Relaxed crystal structures

Ba2Mg3In5 (P-4m2), relaxed in r2SCAN:
{"group": "P-4m2", "cell": {"a": 4.857, "c": 12.601}, "sites": [["Ba", "2g", 0, 0.5, 0.2516], ["Mg", "1a", 0, 0, 0], ["Mg", "1b", 0.5, 0.5, 0], ["Mg", "1c", 0.5, 0.5, 0.5], ["In", "1d", 0, 0, 0.5], ["In", "2g", 0, 0.5, 0.6378], ["In", "2g", 0, 0.5, 0.8667]]}

LiMg5In4 (P-1), relaxed in r2SCAN:
{"group": "P-1", "cell": {"a": 5.416, "b": 6.281, "c": 7.104, "alpha": 76.87, "beta": 74.42, "gamma": 73.9}, "sites": [["Li", "1a", 0, 0, 0], ["Mg", "1c", 0, 0.5, 0], ["Mg", "2i", 0.2037, 0.8052, 0.6008], ["Mg", "2i", 0.3946, 0.6044, 0.2028], ["In", "2i", 0.1956, 0.3, 0.6172], ["In", "2i", 0.3919, 0.1123, 0.1971]]}

LaMg4In2 (P42/mnm), relaxed in r2SCAN:
{"group": "P4_2/mnm", "cell": {"a": 8.71, "c": 4.689}, "sites": [["La", "2a", 0, 0, 0], ["Mg", "8i", 0.1574, 0.595, 0], ["In", "4f", 0.2907, 0.2907, 0]]}

LaMg4In2 (Pnnm), relaxed in r2SCAN:
{"group": "Pnnm", "cell": {"a": 7.947, "b": 9.129, "c": 4.849}, "sites": [["La", "2a", 0, 0, 0], ["Mg", "4g", 0.1553, 0.6169, 0], ["Mg", "4g", 0.5716, 0.156, 0], ["In", "4g", 0.2587, 0.3151, 0]]}

MgIn2SnAs4 (I-42m), relaxed in r2SCAN:
{"group": "I-42m", "cell": {"a": 6.098, "c": 12.071}, "sites": [["Mg", "2a", 0, 0, 0], ["In", "4d", 0, 0.5, 0.25], ["Sn", "2b", 0, 0, 0.5], ["As", "8i", 0.2495, 0.2495, 0.1229]]}

MgIn2SnAs4H (Cm), no spin, relaxed in r2SCAN:
{"group": "Cm", "cell": {"a": 8.655, "b": 8.682, "c": 12.43, "beta": 92.15}, "sites": [["Mg", "2a", 0, 0, 0], ["Mg", "2a", 0.4811, 0, 0.4949], ["In", "4b", 0.2261, 0.2587, 0.2538], ["In", "4b", 0.2537, 0.2518, 0.7367], ["Sn", "2a", 0.3803, 0, 0.0422], ["Sn", "2a", 0.9902, 0, 0.4957], ["As", "2a", 0.2258, 0, 0.8565], ["As", "2a", 0.2298, 0, 0.3715], ["As", "2a", 0.7286, 0, 0.382], ["As", "2a", 0.7663, 0, 0.8585], ["As", "4b", 0.4698, 0.2587, 0.1287], ["As", "4b", 0.4965, 0.2481, 0.6135], ["H", "2a", 0.1986, 0, 0.1058], ["H", "2a", 0.6048, 0, 0.9014]]}

Mg2In4Sn2As8H (Cm), no spin, relaxed in r2SCAN:
{"group": "Cm", "cell": {"a": 8.467, "b": 8.68, "c": 12.249, "beta": 90.96}, "sites": [["Mg", "2a", 0, 0, 0], ["Mg", "2a", 0.4931, 0, 0.4928], ["In", "4b", 0.2324, 0.2546, 0.7485], ["In", "4b", 0.2504, 0.2621, 0.247], ["Sn", "2a", 0.045, 0, 0.5186], ["Sn", "2a", 0.4905, 0, 0.9956], ["As", "2a", 0.238, 0, 0.8696], ["As", "2a", 0.2525, 0, 0.3557], ["As", "2a", 0.7456, 0, 0.8772], ["As", "2a", 0.7633, 0, 0.3816], ["As", "4b", 0.4796, 0.2408, 0.6201], ["As", "4b", 0.4975, 0.2486, 0.1172], ["H", "2a", 0.2303, 0, 0.5994]]}

Pr3MgIn2 (P-3m1), relaxed in r2SCAN:
{"group": "P-3m1", "cell": {"a": 5.523, "c": 13.538}, "sites": [["Pr", "2c", 0, 0, 0.2475], ["Pr", "2d", "1/3", "2/3", 0.0795], ["Pr", "2d", "1/3", "2/3", 0.581], ["Mg", "2d", "1/3", "2/3", 0.3309], ["In", "1a", 0, 0, 0], ["In", "1b", 0, 0, 0.5], ["In", "2d", "1/3", "2/3", 0.8244]]}
